Relaxed structures from a DFT study of TiI3 adsorbed on Si-terminated TiSi(210) (axes b < c < a)

They can include metastable forms and reference structures, such as a clean host or a free molecule. Learned potentials proposed many of the starting structures, and made any amorphous part.

A slab (I3Si32Ti33), relaxed in rev-vdW-DF2 with the first 36 atoms held:
68
Lattice="10.9641 0 0 -4.5495 8.8918 0 0 0 25" pbc="T T F"
Si -0.157 1.901 6
Si 4.657 3.206 6
Si -2.432 6.347 6
Si 2.382 7.652 6
Ti 2.087 3.151 6.142
Ti 6.984 4.295 6.142
Ti -0.188 7.597 6.142
Ti 4.709 8.741 6.142
Ti 1.447 0.019 6.636
Ti 6.344 1.162 6.636
Ti -0.828 4.465 6.636
Ti 4.069 5.608 6.636
Si 3.774 1.107 6.778
Si 8.588 2.413 6.778
Si 1.499 5.553 6.778
Si 6.313 6.859 6.778
Si 8.401 0.67 8.426
Si 2.251 1.975 8.426
Si 6.126 5.116 8.426
Si -0.024 6.421 8.426
Ti -0.319 1.92 8.568
Ti 4.578 3.064 8.568
Ti -2.594 6.366 8.568
Ti 2.303 7.51 8.568
Ti 7.73 3.234 9.062
Ti 1.663 4.377 9.062
Ti 5.455 7.68 9.062
Ti -0.612 8.823 9.062
Si 6.182 1.181 9.204
Si -0.907 4.322 9.204
Si 3.907 5.627 9.204
Si -3.182 8.768 9.204
Si -0.155 0.744 10.852
Si 3.72 3.885 10.852
Si -2.43 5.19 10.852
Si 1.445 8.331 10.852
Ti 8.227 0.7 11.035
Ti 2.168 1.836 11.037
Ti 5.966 5.114 11.031
Ti -0.099 6.269 11.013
Ti 5.326 2.017 11.497
Ti -0.743 3.145 11.508
Ti 3.058 6.451 11.464
Ti -3.008 7.597 11.484
Si 5.386 7.547 11.639
Si -0.747 8.815 11.606
Si 7.63 3.125 11.686
Si 1.511 4.362 11.653
Ti 3.596 3.853 13.331
Si 3.877 8.378 13.333
Ti -0.222 0.638 13.36
Ti -2.492 5.085 13.357
Si -1.015 7.162 13.372
Ti 1.292 8.317 13.439
Si 1.291 2.734 13.527
Si 6.178 3.937 13.545
Ti 2.922 0.831 13.75
Ti 7.858 1.865 13.94
Ti 0.64 5.3 13.875
Ti 5.594 6.4 13.914
Si 3.007 6.221 14.014
Si 5.194 1.853 14.153
Si -0.935 3.208 14.183
Si -3.172 7.651 14.164
Ti 3.441 7.995 15.778
I 0.795 7.326 16.268
I 7.873 1.611 16.79
I 5.458 6.559 16.801

A slab (I3Si32Ti33, net moment 0.8 μB), relaxed in rev-vdW-DF2 with the first 36 atoms held:
68
Lattice="10.9641 0 0 -4.5495 8.8918 0 0 0 25" pbc="T T F"
Si -0.157 1.901 6
Si 4.657 3.206 6
Si -2.432 6.347 6
Si 2.382 7.652 6
Ti 2.087 3.151 6.142
Ti 6.984 4.295 6.142
Ti -0.188 7.597 6.142
Ti 4.709 8.741 6.142
Ti 1.447 0.019 6.636
Ti 6.344 1.162 6.636
Ti -0.828 4.465 6.636
Ti 4.069 5.608 6.636
Si 3.774 1.107 6.778
Si 8.588 2.413 6.778
Si 1.499 5.553 6.778
Si 6.313 6.859 6.778
Si 8.401 0.67 8.426
Si 2.251 1.975 8.426
Si 6.126 5.116 8.426
Si -0.024 6.421 8.426
Ti -0.319 1.92 8.568
Ti 4.578 3.064 8.568
Ti -2.594 6.366 8.568
Ti 2.303 7.51 8.568
Ti 7.73 3.234 9.062
Ti 1.663 4.377 9.062
Ti 5.455 7.68 9.062
Ti -0.612 8.823 9.062
Si 6.182 1.181 9.204
Si -0.907 4.322 9.204
Si 3.907 5.627 9.204
Si -3.182 8.768 9.204
Si -0.155 0.744 10.852
Si 3.72 3.885 10.852
Si -2.43 5.19 10.852
Si 1.445 8.331 10.852
Ti 8.233 0.692 11.022
Ti 2.161 1.839 11.04
Ti 5.968 5.124 11.045
Ti -0.102 6.272 11.037
Ti 5.334 2.011 11.501
Ti -0.725 3.144 11.513
Ti 3.056 6.445 11.512
Ti -3.019 7.589 11.493
Si 5.363 7.573 11.611
Si -0.773 8.821 11.643
Si 7.651 3.115 11.682
Si 1.52 4.369 11.689
Ti 1.328 8.35 13.269
Ti -0.176 0.625 13.351
Ti 3.622 3.937 13.364
Ti -2.458 5.081 13.36
Si 3.938 8.363 13.445
Si 6.22 3.929 13.546
Si -0.957 7.166 13.472
Si 1.347 2.725 13.562
Ti 5.61 6.353 13.764
Ti 2.98 0.803 13.924
Ti 7.868 1.865 13.963
Ti 0.697 5.323 13.965
Si 5.248 1.85 14.111
Si -0.905 3.173 14.177
Si 3.031 6.324 14.193
Si -3.199 7.592 14.157
Ti 1.083 8.494 15.735
I 7.74 1.004 16.741
I 0.46 5.948 16.736
I 3.215 0.537 16.751

A slab (I3Si32Ti33), relaxed in rev-vdW-DF2 with the first 36 atoms held:
68
Lattice="10.9641 0 0 -4.5495 8.8918 0 0 0 25" pbc="T T F"
Si -0.157 1.901 6
Si 4.657 3.206 6
Si -2.432 6.347 6
Si 2.382 7.652 6
Ti 2.087 3.151 6.142
Ti 6.984 4.295 6.142
Ti -0.188 7.597 6.142
Ti 4.709 8.741 6.142
Ti 1.447 0.019 6.636
Ti 6.344 1.162 6.636
Ti -0.828 4.465 6.636
Ti 4.069 5.608 6.636
Si 3.774 1.107 6.778
Si 8.588 2.413 6.778
Si 1.499 5.553 6.778
Si 6.313 6.859 6.778
Si 8.401 0.67 8.426
Si 2.251 1.975 8.426
Si 6.126 5.116 8.426
Si -0.024 6.421 8.426
Ti -0.319 1.92 8.568
Ti 4.578 3.064 8.568
Ti -2.594 6.366 8.568
Ti 2.303 7.51 8.568
Ti 7.73 3.234 9.062
Ti 1.663 4.377 9.062
Ti 5.455 7.68 9.062
Ti -0.612 8.823 9.062
Si 6.182 1.181 9.204
Si -0.907 4.322 9.204
Si 3.907 5.627 9.204
Si -3.182 8.768 9.204
Si -0.155 0.744 10.852
Si 3.72 3.885 10.852
Si -2.43 5.19 10.852
Si 1.445 8.331 10.852
Ti 8.237 0.681 11.03
Ti 2.178 1.824 11.031
Ti 5.951 5.132 11.031
Ti -0.123 6.297 11.028
Ti 5.328 1.993 11.484
Ti -0.732 3.156 11.522
Ti 3.055 6.473 11.467
Ti -3.015 7.585 11.498
Si 7.64 3.117 11.608
Si 1.519 4.393 11.619
Si 5.366 7.559 11.659
Si -0.767 8.809 11.676
Si 1.304 2.695 13.343
Ti 1.33 8.375 13.336
Ti -0.198 0.61 13.364
Ti 3.578 3.914 13.434
Si 6.221 3.881 13.428
Ti -2.46 5.058 13.353
Si -0.972 7.181 13.537
Si 3.923 8.377 13.515
Ti 7.875 1.897 13.77
Ti 0.637 5.247 13.841
Ti 2.908 0.852 13.926
Ti 5.532 6.294 13.872
Si 2.866 6.365 14.05
Si 5.287 1.813 14.128
Si -0.894 3.135 14.22
Si -3.237 7.555 14.164
Ti 1.859 3.401 15.695
I 4.423 4.615 16.24
I 2.586 1.028 16.771
I 0.434 5.419 16.763
